Relaxed crystal structures

CuO (P42/mmc), relaxed in r2SCAN+U:
{"group": "P4_2/mmc", "cell": {"a": 2.889, "c": 5.178}, "sites": [["Cu", "2c", 0, 0.5, 0], ["O", "2e", 0, 0, 0.25]]}

Cu2ThO4 (I41/a), relaxed in r2SCAN+U:
{"group": "I4_1/a", "origin": 2, "cell": {"a": 5.78, "c": 9.995}, "sites": [["Th", "4b", 0, 0.25, 0.625], ["Cu", "8c", 0, 0, 0], ["O", "16f", 0.1476, -0.0451, 0.1779]]}

PbCuO2 (Imma), relaxed in r2SCAN+U:
{"group": "Imma", "cell": {"a": 8.766, "b": 5.4, "c": 4.816}, "sites": [["Pb", "4e", 0, 0.25, 0.7575], ["Cu", "4c", 0.25, 0.25, 0.25], ["O", "8f", 0.3379, 0, 0]]}

LaCuO3 (R-3c), relaxed in r2SCAN+U:
{"group": "R-3c", "cell": {"a": 5.507, "c": 13.175}, "sites": [["La", "6a", 0, 0, 0.25], ["Cu", "6b", 0, 0, 0], ["O", "18e", 0.4442, 0, 0.25]]}

LaCu2O4 (C2/c), relaxed in r2SCAN+U:
{"group": "I2/a", "cell": {"a": 5.847, "b": 9.754, "c": 5.926, "beta": 92.24}, "sites": [["La", "4e", 0.25, 0.6244, 0], ["Cu", "4a", 0, 0, 0], ["Cu", "4d", 0.25, 0.25, 0.25], ["O", "8f", -0.0279, 0.1766, 0.1518], ["O", "8f", 0.1173, 0.0774, -0.2743]]}

CuHgO2 (I41/a), relaxed in r2SCAN+U:
{"group": "I4_1/a", "origin": 2, "cell": {"a": 6.549, "c": 9.591}, "sites": [["Hg", "8d", 0, 0, 0.5], ["Cu", "8c", 0, 0, 0], ["O", "16f", 0.0951, 0.0066, 0.1938]]}

CuHgO2 (P21/c), relaxed in r2SCAN+U:
{"group": "P2_1/c", "cell": {"a": 5.638, "b": 3.53, "c": 5.56, "beta": 110.1}, "sites": [["Hg", "2a", 0, 0, 0], ["Cu", "2d", 0.5, 0, 0.5], ["O", "4e", 0.303, 0.3154, 0.2064]]}

CaCuO2 (I41/amd), relaxed in r2SCAN+U:
{"group": "I4_1/amd", "origin": 2, "cell": {"a": 6.014, "c": 10.693}, "sites": [["Ca", "8c", 0, 0, 0], ["Cu", "8d", 0, 0, 0.5], ["O", "16h", 0, 0.0339, 0.2232]]}

CuMgO2 (I41/amd), relaxed in r2SCAN:
{"group": "I4_1/amd", "origin": 2, "cell": {"a": 5.673, "c": 9.656}, "sites": [["Mg", "8c", 0, 0, 0], ["Cu", "8d", 0, 0, 0.5], ["O", "16h", 0, 0.0132, 0.2201]]}

CuCdO2 (I41/amd), relaxed in r2SCAN:
{"group": "I4_1/amd", "origin": 2, "cell": {"a": 6.001, "c": 10.461}, "sites": [["Cd", "8c", 0, 0, 0], ["Cu", "8d", 0, 0, 0.5], ["O", "16h", 0, 0.0377, 0.2227]]}

CuPdO2 (I41/amd), relaxed in r2SCAN+U:
{"group": "I4_1/amd", "origin": 2, "cell": {"a": 5.975, "c": 10.468}, "sites": [["Cu", "8c", 0, 0, 0], ["Pd", "8d", 0, 0, 0.5], ["O", "16g", 0.2413, 0.4913, 0.875]]}

CuNiO2 (I41/amd), relaxed in r2SCAN+U:
{"group": "I4_1/amd", "origin": 2, "cell": {"a": 5.689, "c": 9.427}, "sites": [["Ni", "8c", 0, 0, 0], ["Cu", "8d", 0, 0, 0.5], ["O", "16h", 0, 0.0141, 0.2197]]}
